Relaxed point defects in DyZnAsO (R-3m)

Each is one defect in a periodic cell, named by the atoms that it adds and removes. Nearby atoms may have rearranged, and its site needn't be the most stable one. Unless it was free, the lattice is the bulk crystal's, which may come from another functional.

Dy in place of one O atom (As14Dy15O13Zn14, charge +3, atomic moments summing to 1.4 μB), loosely relaxed in r2SCAN:
56
Lattice="-9.8554 -3.414 0 -7.8843 6.828 0 -1.9711 -1.138 -10.2772" pbc="T T T"
Zn -9.831 -3.424 -9.388
Zn -15.773 -0.005 -9.449
Zn -7.896 0.032 -9.355
Zn -11.831 -0.041 -9.34
Zn -3.959 0.007 -9.288
Zn -13.792 3.41 -9.262
Zn -9.838 3.416 -9.305
As -7.873 -2.251 -8.602
As -17.726 1.144 -8.574
As -13.796 1.132 -8.598
As -5.917 1.157 -8.565
As -11.813 -2.307 -8.543
As -9.871 1.157 -8.549
As -11.796 4.565 -8.38
Dy -13.817 -1.118 -6.583
Dy -9.853 -1.094 -6.581
Dy -15.713 2.28 -6.599
Dy -7.857 2.285 -6.57
Dy -5.935 -1.139 -6.541
Dy -11.834 2.232 -6.542
Dy -9.749 5.733 -6.546
O -9.724 -3.358 -6.044
O -11.856 -0.068 -6.024
O -7.881 -0.004 -6.031
O -13.724 3.422 -6.009
O -5.962 3.465 -6.033
O -3.965 -0.003 -5.926
O -9.88 3.408 -5.92
O -13.939 -1.003 -4.355
O -15.625 2.335 -4.359
O -6.005 -1.142 -4.315
O -9.818 -1.041 -4.348
O -11.847 2.111 -4.321
O -7.816 2.17 -4.337
Dy -9.448 -3.181 -3.869
Dy -11.89 -0.109 -3.812
Dy -7.883 -0.026 -3.789
Dy -4.408 0.333 -3.785
Dy -9.814 2.845 -3.781
Dy -13.705 3.389 -3.805
Dy -5.981 3.537 -3.82
Dy -9.894 5.702 -3.076
As -13.796 1.109 -1.768
As -7.807 -2.288 -1.718
As -9.898 1.028 -1.668
As -1.985 1.092 -1.693
As -6.019 1.232 -1.686
As -11.806 4.565 -1.733
As -7.937 4.58 -1.716
Zn -5.905 -1.06 -0.866
Zn -11.858 2.237 -0.885
Zn -15.728 2.259 -0.882
Zn -3.992 2.288 -0.858
Zn -9.804 -1.215 -0.826
Zn -8.003 2.272 -0.812
Zn -9.863 5.69 -0.434

Dy in place of one O atom (As14Dy15O13Zn14, charge +5), loosely relaxed in r2SCAN:
56
Lattice="-9.8554 -3.414 0 -7.8843 6.828 0 -1.9711 -1.138 -10.2772" pbc="T T T"
Zn -15.698 -0.084 -9.458
Zn -3.957 -0.034 -9.458
Zn -9.868 3.452 -9.487
Zn -13.869 3.38 -9.444
Zn -9.801 -3.402 -9.304
Zn -11.804 0.042 -9.289
Zn -7.908 0.051 -9.197
As -17.685 1.078 -8.66
As -11.849 -2.259 -8.595
As -13.814 1.154 -8.571
As -11.896 4.512 -8.615
As -7.871 -2.262 -8.457
As -5.841 1.101 -8.493
As -9.865 1.256 -8.453
Dy -9.825 5.64 -7.14
Dy -5.968 -1.2 -6.505
Dy -13.787 -1.1 -6.524
Dy -9.893 -1.029 -6.537
Dy -15.714 2.233 -6.527
Dy -11.908 2.242 -6.527
Dy -7.77 2.269 -6.543
O -11.875 -0.065 -6.005
O -7.895 0.011 -6.029
O -15.778 0.058 -6.005
O -13.725 3.412 -5.985
O -10.28 -3.712 -5.554
O -3.518 -0.224 -5.532
O -9.896 3.95 -5.532
O -9.791 -1.069 -4.326
O -6.031 -1.096 -4.301
O -11.809 2.096 -4.323
O -7.856 2.187 -4.324
O -4.103 2.34 -4.314
O -15.627 2.37 -4.323
Dy -9.871 5.738 -4.252
Dy -11.908 -0.112 -3.769
Dy -7.901 0.009 -3.781
Dy -13.675 3.391 -3.766
Dy -5.963 3.529 -3.773
Dy -9.31 -3.109 -3.534
Dy -4.508 0.316 -3.499
Dy -9.856 2.802 -3.543
As -1.98 1.023 -1.921
As -11.756 4.611 -1.921
As -7.982 4.608 -1.933
As -13.771 1.099 -1.745
As -7.694 -2.238 -1.577
As -9.889 0.976 -1.57
As -6.053 1.275 -1.507
Zn -15.755 2.223 -0.968
Zn -9.839 -1.304 -0.858
Zn -11.848 2.313 -0.928
Zn -3.898 2.258 -0.881
Zn -5.787 -1.029 -0.774
Zn -8.046 2.379 -0.796
Zn -9.873 5.684 -0.832

Dy in place of one O atom (As14Dy15O13Zn14, charge -1), loosely relaxed in r2SCAN:
56
Lattice="-9.8554 -3.414 0 -7.8843 6.828 0 -1.9711 -1.138 -10.2772" pbc="T T T"
Zn -15.796 0.027 -9.456
Zn -7.891 -0.002 -9.466
Zn -9.864 -3.435 -9.393
Zn -11.84 -0.058 -9.401
Zn -9.83 3.404 -9.257
Zn -3.954 0.019 -9.218
Zn -13.749 3.435 -9.248
As -7.889 -2.26 -8.605
As -13.796 1.126 -8.589
As -9.865 1.106 -8.601
As -5.958 1.172 -8.613
As -11.808 -2.303 -8.477
As -17.731 1.159 -8.501
As -11.76 4.585 -8.256
Dy -6.002 -1.155 -6.563
Dy -13.82 -1.088 -6.563
Dy -9.873 -1.097 -6.567
Dy -11.841 2.198 -6.55
Dy -15.712 2.267 -6.567
Dy -7.829 2.26 -6.565
Dy -9.771 5.682 -6.305
O -9.593 -3.291 -6.092
O -4.296 0.186 -6.09
O -9.837 3.107 -6.077
O -11.853 -0.042 -6.026
O -7.901 0.006 -6.032
O -13.761 3.379 -6.025
O -5.936 3.445 -6.025
O -6.06 -1.169 -4.334
O -13.932 -1.002 -4.333
O -9.808 -1.023 -4.339
O -11.853 2.085 -4.33
O -7.819 2.177 -4.329
O -15.594 2.332 -4.334
Dy -4.27 0.178 -3.963
Dy -9.518 -3.248 -3.936
Dy -9.868 3.058 -3.934
Dy -11.88 -0.179 -3.803
Dy -7.9 0.002 -3.784
Dy -13.627 3.436 -3.82
Dy -6.023 3.533 -3.81
Dy -9.853 5.72 -2.988
As -13.795 1.152 -1.778
As -5.958 1.188 -1.776
As -7.837 -2.278 -1.712
As -9.889 1.075 -1.721
As -1.977 1.128 -1.554
As -11.789 4.58 -1.589
As -7.897 4.58 -1.581
Zn -5.914 -1.077 -0.889
Zn -15.726 2.287 -0.866
Zn -11.834 2.258 -0.895
Zn -7.939 2.25 -0.886
Zn -3.989 2.319 -0.902
Zn -9.808 -1.168 -0.829
Zn -9.823 5.715 -0.325

Dy in place of one O atom (As14Dy15O13Zn14, charge -3, atomic moments summing to 1.7 μB), loosely relaxed in r2SCAN:
56
Lattice="-9.8554 -3.414 0 -7.8843 6.828 0 -1.9711 -1.138 -10.2772" pbc="T T T"
Zn -7.888 0.008 -9.456
Zn -9.855 -3.422 -9.381
Zn -11.816 -0.083 -9.381
Zn -15.789 0.033 -9.427
Zn -3.945 0.038 -9.27
Zn -13.752 3.407 -9.333
Zn -9.82 3.415 -9.316
As -7.867 -2.26 -8.62
As -13.773 1.111 -8.563
As -9.858 1.119 -8.574
As -5.95 1.175 -8.588
As -17.728 1.166 -8.465
As -11.8 -2.316 -8.423
As -11.781 4.581 -8.332
Dy -15.675 2.253 -6.565
Dy -6.002 -1.156 -6.543
Dy -13.79 -1.109 -6.526
Dy -9.872 -1.085 -6.547
Dy -11.83 2.224 -6.526
Dy -7.822 2.287 -6.531
Dy -9.785 5.649 -6.365
O -9.475 -3.245 -6.104
O -4.322 0.184 -6.081
O -9.839 3.139 -6.07
O -11.83 -0.021 -6.027
O -7.898 0.016 -6.038
O -13.758 3.389 -6.041
O -5.907 3.437 -6.03
O -6.133 -1.219 -4.321
O -9.797 -1.049 -4.326
O -13.889 -0.943 -4.309
O -11.933 2.087 -4.319
O -7.768 2.211 -4.316
O -15.559 2.308 -4.329
Dy -9.468 -3.257 -3.964
Dy -4.415 0.238 -3.929
Dy -9.874 2.929 -3.899
Dy -11.844 -0.168 -3.803
Dy -7.928 0.039 -3.793
Dy -13.636 3.441 -3.809
Dy -6 3.517 -3.806
Dy -9.847 5.738 -3.136
As -7.859 -2.276 -1.676
As -9.898 1.026 -1.662
As -13.812 1.173 -1.731
As -5.989 1.203 -1.727
As -11.792 4.555 -1.655
As -2.028 1.135 -1.578
As -7.903 4.568 -1.617
Zn -5.882 -1.091 -0.915
Zn -11.826 2.272 -0.892
Zn -7.97 2.274 -0.872
Zn -3.996 2.335 -0.886
Zn -9.862 -1.23 -0.804
Zn -15.763 2.283 -0.833
Zn -9.841 5.709 -0.436

Dy in place of one O atom (As14Dy15O13Zn14, charge +2, atomic moments summing to 2.2 μB), loosely relaxed in r2SCAN:
56
Lattice="-9.8554 -3.414 0 -7.8843 6.828 0 -1.9711 -1.138 -10.2772" pbc="T T T"
Zn -9.84 -3.423 -9.391
Zn -15.785 0.008 -9.449
Zn -11.845 -0.05 -9.372
Zn -7.894 0.016 -9.398
Zn -3.951 0.012 -9.257
Zn -13.78 3.421 -9.261
Zn -9.835 3.41 -9.273
As -7.883 -2.256 -8.586
As -13.802 1.131 -8.596
As -9.875 1.128 -8.581
As -5.929 1.16 -8.591
As -11.808 -2.31 -8.524
As -17.734 1.158 -8.546
As -11.786 4.572 -8.321
Dy -13.828 -1.104 -6.584
Dy -9.862 -1.104 -6.578
Dy -5.968 -1.142 -6.566
Dy -11.845 2.206 -6.566
Dy -15.718 2.276 -6.587
Dy -7.85 2.269 -6.579
Dy -9.811 5.696 -6.411
O -9.737 -3.366 -6.022
O -11.855 -0.073 -6.025
O -7.901 0.005 -6.033
O -4.072 0.082 -6.013
O -9.846 3.276 -6.009
O -13.74 3.408 -6.016
O -5.954 3.462 -6.023
O -6.038 -1.149 -4.338
O -13.93 -1.021 -4.348
O -9.818 -1.042 -4.344
O -11.855 2.091 -4.34
O -7.818 2.193 -4.337
O -15.609 2.334 -4.35
Dy -9.425 -3.176 -3.863
Dy -4.378 0.248 -3.865
Dy -9.86 2.918 -3.86
Dy -11.895 -0.127 -3.807
Dy -7.895 0.006 -3.787
Dy -13.668 3.409 -3.812
Dy -5.977 3.526 -3.809
Dy -9.862 5.712 -3.019
As -13.796 1.136 -1.776
As -7.799 -2.268 -1.714
As -9.888 1.055 -1.704
As -5.983 1.21 -1.725
As -11.782 4.576 -1.654
As -7.911 4.584 -1.658
As -1.973 1.112 -1.646
Zn -5.895 -1.059 -0.862
Zn -11.846 2.236 -0.888
Zn -15.719 2.286 -0.868
Zn -3.984 2.31 -0.883
Zn -9.794 -1.187 -0.828
Zn -7.967 2.258 -0.848
Zn -9.838 5.705 -0.372

Dy in place of one O atom (As14Dy15O13Zn14, charge +4, atomic moments summing to 0.9 μB), relaxed in r2SCAN:
56
Lattice="-9.8554 -3.414 0 -7.8843 6.828 0 -1.9711 -1.138 -10.2772" pbc="T T T"
Zn -15.681 -0.04 -9.459
Zn -3.929 -0.017 -9.456
Zn -13.882 3.436 -9.461
Zn -9.846 3.5 -9.521
Zn -9.801 -3.383 -9.272
Zn -11.783 0.049 -9.293
Zn -7.887 0.086 -9.226
As -11.888 4.532 -8.651
As -17.665 1.106 -8.634
As -13.785 1.215 -8.586
As -11.838 -2.244 -8.519
As -5.818 1.134 -8.501
As -9.846 1.304 -8.491
As -7.871 -2.217 -8.427
Dy -9.866 5.59 -6.993
Dy -13.786 -0.929 -6.618
Dy -9.848 -0.889 -6.603
Dy -5.868 -1.177 -6.462
Dy -15.668 2.272 -6.549
Dy -7.769 2.302 -6.544
Dy -11.807 2.354 -6.479
O -11.839 0.025 -6.028
O -15.769 0.11 -6.025
O -7.87 0.067 -6.032
O -13.698 3.443 -5.978
O -9.965 3.707 -5.678
O -3.658 -0.529 -5.525
O -18.272 2.884 -5.391
O -13.936 -1.067 -4.393
O -9.788 -1.09 -4.384
O -6.073 -1.101 -4.268
O -11.857 2.1 -4.282
O -7.774 2.195 -4.327
O -15.616 2.393 -4.336
Dy -9.972 5.583 -4.029
Dy -11.898 -0.114 -3.806
Dy -7.903 -0.001 -3.783
Dy -13.685 3.403 -3.753
Dy -5.958 3.552 -3.794
Dy -9.356 -3.123 -3.584
Dy -4.498 0.349 -3.583
Dy -9.815 2.719 -3.624
As -1.986 1.021 -1.931
As -11.795 4.593 -1.865
As -7.978 4.578 -1.917
As -13.786 1.089 -1.747
As -7.737 -2.248 -1.56
As -9.898 0.949 -1.538
As -6.044 1.256 -1.516
Zn -11.849 2.292 -0.95
Zn -15.771 2.22 -0.943
Zn -3.899 2.247 -0.887
Zn -9.862 -1.32 -0.818
Zn -5.824 -1.045 -0.778
Zn -8.042 2.357 -0.824
Zn -9.874 5.677 -0.844

Dy in place of one O atom (As14Dy15O13Zn14, charge -2, atomic moments summing to 0.9 μB), loosely relaxed in r2SCAN:
56
Lattice="-9.8554 -3.414 0 -7.8843 6.828 0 -1.9711 -1.138 -10.2772" pbc="T T T"
Zn -7.881 0.004 -9.453
Zn -9.849 -3.421 -9.385
Zn -11.827 -0.064 -9.401
Zn -15.791 0.022 -9.432
Zn -3.926 0.021 -9.295
Zn -13.743 3.416 -9.274
Zn -9.811 3.406 -9.295
As -7.865 -2.261 -8.599
As -13.784 1.111 -8.569
As -9.858 1.109 -8.591
As -5.927 1.157 -8.613
As -11.8 -2.302 -8.462
As -17.725 1.166 -8.47
As -11.756 4.584 -8.299
Dy -9.855 -1.091 -6.56
Dy -11.838 2.197 -6.552
Dy -15.7 2.263 -6.551
Dy -7.814 2.261 -6.56
Dy -5.969 -1.159 -6.54
Dy -13.801 -1.108 -6.539
Dy -9.788 5.682 -6.319
O -9.552 -3.27 -6.092
O -4.259 0.166 -6.075
O -9.838 3.084 -6.093
O -11.831 -0.04 -6.026
O -7.885 0.008 -6.036
O -13.753 3.369 -6.029
O -5.929 3.435 -6.025
O -6.094 -1.232 -4.321
O -9.78 -1.02 -4.333
O -13.9 -0.946 -4.318
O -11.855 2.071 -4.329
O -7.839 2.188 -4.329
O -15.59 2.32 -4.322
Dy -9.873 3.056 -3.95
Dy -9.525 -3.242 -3.939
Dy -4.389 0.258 -3.92
Dy -11.864 -0.171 -3.797
Dy -7.868 0.014 -3.788
Dy -13.625 3.42 -3.812
Dy -6.029 3.518 -3.811
Dy -9.884 5.695 -3.067
As -7.868 -2.281 -1.688
As -9.899 1.072 -1.714
As -13.814 1.168 -1.747
As -5.997 1.205 -1.732
As -2.003 1.127 -1.618
As -11.824 4.578 -1.598
As -7.901 4.592 -1.598
Zn -5.932 -1.078 -0.891
Zn -11.837 2.27 -0.889
Zn -7.97 2.28 -0.873
Zn -3.99 2.32 -0.917
Zn -9.851 -1.184 -0.824
Zn -15.75 2.287 -0.821
Zn -9.832 5.71 -0.386

Dy in place of one O atom (As14Dy15O13Zn14, charge -4, atomic moments summing to 2.7 μB), loosely relaxed in r2SCAN:
56
Lattice="-9.8554 -3.414 0 -7.8843 6.828 0 -1.9711 -1.138 -10.2772" pbc="T T T"
Zn -7.904 0.006 -9.452
Zn -11.836 -0.081 -9.367
Zn -15.795 0.024 -9.422
Zn -13.764 3.413 -9.363
Zn -9.864 -3.425 -9.345
Zn -3.956 0.04 -9.336
Zn -9.827 3.403 -9.325
As -7.875 -2.26 -8.592
As -9.87 1.108 -8.563
As -5.957 1.162 -8.592
As -13.791 1.124 -8.55
As -11.823 -2.322 -8.415
As -17.736 1.15 -8.449
As -11.783 4.592 -8.357
Dy -5.992 -1.16 -6.532
Dy -13.791 -1.098 -6.528
Dy -9.889 -1.094 -6.526
Dy -15.708 2.249 -6.529
Dy -11.856 2.235 -6.529
Dy -7.824 2.268 -6.524
Dy -9.752 5.646 -6.34
O -9.514 -3.254 -6.097
O -4.358 0.221 -6.088
O -9.849 3.075 -6.09
O -11.842 0 -6.034
O -7.895 -0.003 -6.037
O -13.781 3.397 -6.043
O -5.918 3.412 -6.035
O -6.067 -1.177 -4.308
O -9.843 -1 -4.314
O -13.899 -0.926 -4.311
O -11.961 2.094 -4.32
O -15.522 2.243 -4.313
O -7.783 2.169 -4.309
Dy -9.379 -3.178 -3.926
Dy -4.371 0.262 -3.939
Dy -9.884 2.908 -3.928
Dy -11.861 -0.146 -3.802
Dy -7.912 -0.011 -3.797
Dy -13.666 3.472 -3.814
Dy -6.032 3.509 -3.807
Dy -9.815 5.702 -3.226
As -9.886 1.04 -1.65
As -13.798 1.167 -1.712
As -5.981 1.203 -1.721
As -11.779 4.563 -1.676
As -7.821 -2.26 -1.623
As -2 1.13 -1.644
As -7.879 4.574 -1.622
Zn -5.847 -1.079 -0.881
Zn -11.822 2.289 -0.89
Zn -7.96 2.291 -0.859
Zn -3.967 2.312 -0.891
Zn -9.862 -1.226 -0.807
Zn -15.754 2.281 -0.826
Zn -9.834 5.713 -0.488

Dy in place of one As atom (As13Dy15O14Zn14, charge +2), loosely relaxed in r2SCAN:
56
Lattice="-9.8554 -3.414 0 -7.8843 6.828 0 -1.9711 -1.138 -10.2772" pbc="T T T"
Zn -4.039 0.063 -9.778
Zn -9.854 3.283 -9.785
Zn -9.848 -3.45 -9.395
Zn -15.838 -0.055 -9.4
Zn -11.941 -0.101 -9.413
Zn -8.001 0.02 -9.428
Zn -13.462 3.653 -8.982
As -7.913 -2.272 -8.573
As -5.913 0.993 -8.565
As -13.876 1.162 -8.579
As -10.023 1.2 -8.572
As -11.944 -2.467 -8.536
As -8.085 4.501 -8.545
Dy -11.203 4.905 -7.847
Dy -13.863 -1.126 -6.628
Dy -7.882 2.267 -6.611
Dy -6.15 -1.198 -6.452
Dy -9.833 -1.035 -6.51
Dy -11.989 2.101 -6.468
Dy -15.672 2.274 -6.488
Dy -9.339 5.981 -6.27
O -3.909 -0.507 -6.139
O -10.223 3.671 -6.145
O -11.895 -0.084 -5.992
O -7.947 0.061 -5.984
O -5.95 3.394 -6.036
O -13.813 3.388 -5.915
O -9.532 -3.219 -5.848
O -4.017 2.125 -4.434
O -8.028 2.356 -4.427
O -6.018 -1.112 -4.277
O -9.866 -1.026 -4.284
O -15.683 2.206 -4.269
O -11.851 2.197 -4.287
O -9.68 5.791 -4.219
Dy -11.859 -0.061 -3.752
Dy -3.973 -0.111 -3.844
Dy -5.932 3.371 -3.805
Dy -9.955 3.468 -3.837
Dy -7.949 0.085 -3.731
Dy -13.768 3.402 -3.682
Dy -9.681 -3.328 -3.589
As -1.991 1.091 -1.886
As -7.913 4.539 -1.893
As -5.923 1.11 -1.76
As -11.73 4.605 -1.765
As -7.822 -2.24 -1.672
As -13.78 1.14 -1.7
As -9.914 1.152 -1.705
Zn -9.868 -1.132 -0.997
Zn -7.895 2.244 -1.01
Zn -15.787 2.26 -1.009
Zn -3.971 2.276 -1.011
Zn -11.846 2.393 -0.882
Zn -5.772 -1.154 -0.839
Zn -9.81 5.707 -0.61

Dy in place of one As atom (As13Dy15O14Zn14, charge +4), loosely relaxed in r2SCAN:
56
Lattice="-9.8554 -3.414 0 -7.8843 6.828 0 -1.9711 -1.138 -10.2772" pbc="T T T"
Zn -3.957 -0.023 -9.573
Zn -13.795 3.435 -9.568
Zn -9.871 3.391 -9.589
Zn -7.933 0.079 -9.462
Zn -9.795 -3.409 -9.424
Zn -11.849 -0.069 -9.448
Zn -15.767 -0.007 -9.439
As -7.803 -2.206 -8.556
As -5.879 1.077 -8.55
As -13.758 1.195 -8.561
As -11.861 -2.387 -8.546
As -17.818 1.124 -8.54
As -9.95 1.196 -8.537
Dy -11.813 4.574 -7.481
Dy -13.848 -1.198 -6.601
Dy -15.701 2.238 -6.608
Dy -7.884 2.35 -6.597
Dy -9.851 -1.132 -6.473
Dy -6.3 -0.907 -6.412
Dy -11.837 1.837 -6.416
Dy -9.449 5.921 -6.404
O -3.955 -0.43 -6.162
O -13.366 3.658 -6.185
O -10.273 3.671 -6.165
O -5.916 3.41 -6.048
O -9.605 -3.328 -5.913
O -11.868 -0.241 -5.918
O -8.067 0.158 -5.907
O -4.03 2.108 -4.397
O -15.529 2.287 -4.415
O -8.003 2.468 -4.407
O -6.056 -1.065 -4.275
O -11.835 2.116 -4.277
O -9.714 5.791 -4.285
O -9.858 -1.133 -4.244
Dy -3.964 -0.076 -3.815
Dy -13.711 3.44 -3.812
Dy -5.909 3.414 -3.821
Dy -9.918 3.487 -3.819
Dy -9.722 -3.361 -3.652
Dy -11.856 -0.141 -3.658
Dy -7.987 0.091 -3.647
As -11.772 4.599 -1.779
As -7.947 4.573 -1.764
As -7.831 -2.273 -1.696
As -1.983 1.03 -1.747
As -13.807 1.136 -1.718
As -9.895 1.131 -1.708
As -5.923 1.182 -1.746
Zn -9.864 -1.162 -0.954
Zn -5.879 -1.085 -0.96
Zn -15.79 2.259 -0.965
Zn -11.848 2.314 -0.982
Zn -7.909 2.285 -0.952
Zn -3.915 2.276 -0.967
Zn -9.851 5.678 -0.517

Dy in place of one As atom (As13Dy15O14Zn14, charge -2), relaxed in r2SCAN:
56
Lattice="-9.8554 -3.414 0 -7.8843 6.828 0 -1.9711 -1.138 -10.2772" pbc="T T T"
Zn -13.813 3.935 -9.736
Zn -9.809 4.022 -9.603
Zn -9.869 -3.293 -9.398
Zn -11.798 0.01 -9.397
Zn -15.626 0.09 -9.395
Zn -7.953 0.248 -9.37
Zn -3.953 -0.702 -8.937
As -11.939 -2.256 -8.58
As -7.901 -2.1 -8.595
As -17.589 1.245 -8.556
As -5.806 1.182 -8.613
As -13.681 1.419 -8.645
As -10.003 1.423 -8.544
Dy -11.85 3.629 -7.848
Dy -15.609 2.182 -6.56
Dy -7.977 2.33 -6.6
Dy -9.781 -1.225 -6.528
Dy -13.908 -1.117 -6.454
Dy -5.956 -0.941 -6.511
Dy -9.805 5.871 -6.549
Dy -11.947 1.571 -6.21
O -10.14 3.618 -6.152
O -13.387 3.657 -6.135
O -9.807 -3.38 -6.011
O -3.957 0.045 -5.953
O -7.931 0.098 -6.027
O -6.049 3.372 -6.029
O -11.797 -0.473 -5.825
O -8.042 2.339 -4.402
O -15.764 2.412 -4.363
O -9.751 -1.152 -4.28
O -6.013 -1.05 -4.321
O -9.822 5.747 -4.347
O -11.658 2.093 -4.191
O -4.086 2.158 -4.226
Dy -13.729 3.303 -3.909
Dy -9.889 3.481 -3.868
Dy -9.829 -3.395 -3.782
Dy -3.958 -0.034 -3.76
Dy -7.927 0.055 -3.782
Dy -5.846 3.508 -3.824
Dy -11.916 -0.204 -3.584
As -11.896 4.517 -1.949
As -7.85 4.536 -1.867
As -7.904 -2.282 -1.731
As -1.973 1.006 -1.74
As -13.766 1.106 -1.726
As -9.855 1.097 -1.7
As -5.935 1.203 -1.709
Zn -5.957 -1.096 -1.025
Zn -15.712 2.271 -0.952
Zn -3.862 2.214 -0.863
Zn -11.798 2.328 -0.95
Zn -7.922 2.332 -0.875
Zn -9.938 -1.201 -0.824
Zn -9.839 5.595 -0.744

Dy in place of one As atom (As13Dy15O14Zn14, charge -4), relaxed in r2SCAN:
56
Lattice="-9.8554 -3.414 0 -7.8843 6.828 0 -1.9711 -1.138 -10.2772" pbc="T T T"
Zn -13.772 3.984 -9.683
Zn -9.859 4.052 -9.532
Zn -9.926 -3.271 -9.356
Zn -15.588 0.125 -9.397
Zn -11.776 0.04 -9.333
Zn -8.002 0.323 -9.328
Zn -3.976 -0.62 -9.104
As -13.668 1.478 -8.657
As -7.939 -2.048 -8.631
As -5.819 1.224 -8.619
As -17.564 1.254 -8.576
As -11.988 -2.223 -8.475
As -10.041 1.541 -8.485
Dy -11.906 3.908 -7.673
Dy -9.833 -1.211 -6.506
Dy -6.093 -0.824 -6.511
Dy -15.562 2.288 -6.491
Dy -7.866 2.296 -6.517
Dy -9.612 5.779 -6.536
Dy -14.006 -0.966 -6.437
Dy -12.012 1.617 -6.216
O -13.554 3.497 -6.104
O -9.942 3.593 -6.102
O -9.691 -3.365 -5.986
O -3.919 -0.911 -6.025
O -8.113 0.088 -6.012
O -6.096 3.562 -6.028
O -11.775 -0.446 -5.861
O -6.201 -1.278 -4.315
O -3.852 2.074 -4.256
O -15.74 2.418 -4.288
O -8.032 2.39 -4.316
O -9.699 5.795 -4.336
O -9.79 -1.166 -4.237
O -11.648 2.157 -4.191
Dy -4.105 -0.108 -3.975
Dy -13.74 3.296 -3.857
Dy -9.877 3.525 -3.866
Dy -7.881 0.084 -3.785
Dy -5.882 3.322 -3.826
Dy -9.776 -3.382 -3.735
Dy -11.878 -0.224 -3.622
As -11.885 4.577 -1.963
As -7.811 4.513 -1.835
As -7.927 -2.253 -1.654
As -1.975 0.986 -1.685
As -13.755 1.102 -1.739
As -9.842 1.098 -1.651
As -5.924 1.197 -1.727
Zn -5.947 -1.093 -1.004
Zn -11.785 2.366 -0.962
Zn -3.865 2.218 -0.861
Zn -15.703 2.272 -0.92
Zn -7.905 2.327 -0.81
Zn -9.828 5.525 -0.768
Zn -9.983 -1.192 -0.748

Dy in place of one As atom (As13Dy15O14Zn14, charge +1, atomic moments summing to 0.7 μB), loosely relaxed in r2SCAN:
56
Lattice="-9.8554 -3.414 0 -7.8843 6.828 0 -1.9711 -1.138 -10.2772" pbc="T T T"
Zn -4.014 0.122 -9.802
Zn -9.967 3.284 -9.769
Zn -9.832 -3.47 -9.403
Zn -15.845 -0.073 -9.4
Zn -11.933 -0.093 -9.422
Zn -7.999 0.005 -9.427
Zn -13.423 3.659 -8.929
As -7.9 -2.292 -8.588
As -5.913 0.977 -8.575
As -13.878 1.154 -8.584
As -10.007 1.187 -8.572
As -8.115 4.47 -8.607
As -11.908 -2.461 -8.545
Dy -11.198 5.025 -7.826
Dy -13.822 -1.188 -6.607
Dy -7.859 2.343 -6.583
Dy -9.831 -1.018 -6.506
Dy -12.001 2.127 -6.482
Dy -15.716 2.207 -6.46
Dy -6.17 -1.218 -6.437
O -10.311 3.684 -6.169
Dy -9.198 5.889 -6.247
O -3.98 -0.451 -6.141
O -11.895 -0.087 -5.994
O -7.95 0.072 -5.992
O -5.878 3.332 -6.038
O -13.846 3.369 -5.91
O -9.485 -3.167 -5.838
O -3.993 2.122 -4.408
O -8.005 2.299 -4.398
O -6.031 -1.131 -4.268
O -9.871 -1.014 -4.277
O -11.841 2.202 -4.294
O -15.66 2.19 -4.24
O -9.73 5.846 -4.225
Dy -3.981 -0.105 -3.857
Dy -9.929 3.503 -3.891
Dy -11.857 -0.048 -3.759
Dy -5.953 3.368 -3.811
Dy -7.954 0.077 -3.738
Dy -13.77 3.391 -3.686
Dy -9.673 -3.346 -3.594
As -1.982 1.104 -1.893
As -7.934 4.538 -1.896
As -5.926 1.108 -1.76
As -11.722 4.598 -1.787
As -7.822 -2.25 -1.679
As -13.792 1.141 -1.702
As -9.914 1.163 -1.716
Zn -9.856 -1.119 -0.988
Zn -15.815 2.244 -0.969
Zn -7.895 2.25 -1.005
Zn -3.974 2.275 -1.015
Zn -5.765 -1.164 -0.855
Zn -11.854 2.393 -0.879
Zn -9.847 5.735 -0.614

Dy in place of one As atom (As13Dy15O14Zn14, charge +3, atomic moments summing to 0.8 μB), loosely relaxed in r2SCAN:
56
Lattice="-9.8554 -3.414 0 -7.8843 6.828 0 -1.9711 -1.138 -10.2772" pbc="T T T"
Zn -4.045 0.009 -9.676
Zn -9.845 3.316 -9.684
Zn -9.844 -3.41 -9.406
Zn -11.924 -0.117 -9.41
Zn -15.801 -0.005 -9.416
Zn -7.98 0.056 -9.44
Zn -13.663 3.562 -9.405
As -7.88 -2.238 -8.56
As -5.921 1.062 -8.553
As -13.815 1.197 -8.567
As -10.01 1.176 -8.563
As -11.94 -2.466 -8.531
As -8.046 4.535 -8.54
Dy -11.554 4.707 -7.723
Dy -13.87 -1.155 -6.604
Dy -15.71 2.248 -6.582
Dy -7.955 2.332 -6.567
Dy -9.858 -1.11 -6.483
Dy -6.22 -1.007 -6.436
Dy -11.859 1.961 -6.41
Dy -9.44 5.906 -6.285
O -3.924 -0.454 -6.144
O -13.367 3.647 -6.14
O -10.146 3.594 -6.123
O -5.961 3.42 -6.05
O -9.586 -3.3 -5.882
O -11.885 -0.177 -5.948
O -8.035 0.112 -5.945
O -4.044 2.127 -4.406
O -15.525 2.285 -4.395
O -7.992 2.395 -4.373
O -9.868 -1.105 -4.254
O -6.052 -1.068 -4.28
O -11.826 2.132 -4.261
O -9.706 5.778 -4.206
Dy -3.973 -0.081 -3.831
Dy -5.911 3.405 -3.829
Dy -13.697 3.452 -3.814
Dy -9.912 3.46 -3.791
Dy -11.861 -0.114 -3.7
Dy -7.969 0.086 -3.69
Dy -9.696 -3.331 -3.629
As -1.996 1.055 -1.809
As -11.765 4.594 -1.773
As -7.911 4.562 -1.818
As -7.822 -2.257 -1.69
As -13.797 1.147 -1.713
As -9.902 1.123 -1.69
As -5.917 1.149 -1.746
Zn -15.772 2.274 -0.957
Zn -7.904 2.26 -0.976
Zn -3.95 2.292 -0.971
Zn -9.866 -1.175 -0.947
Zn -5.836 -1.115 -0.898
Zn -11.841 2.342 -0.942
Zn -9.823 5.689 -0.6
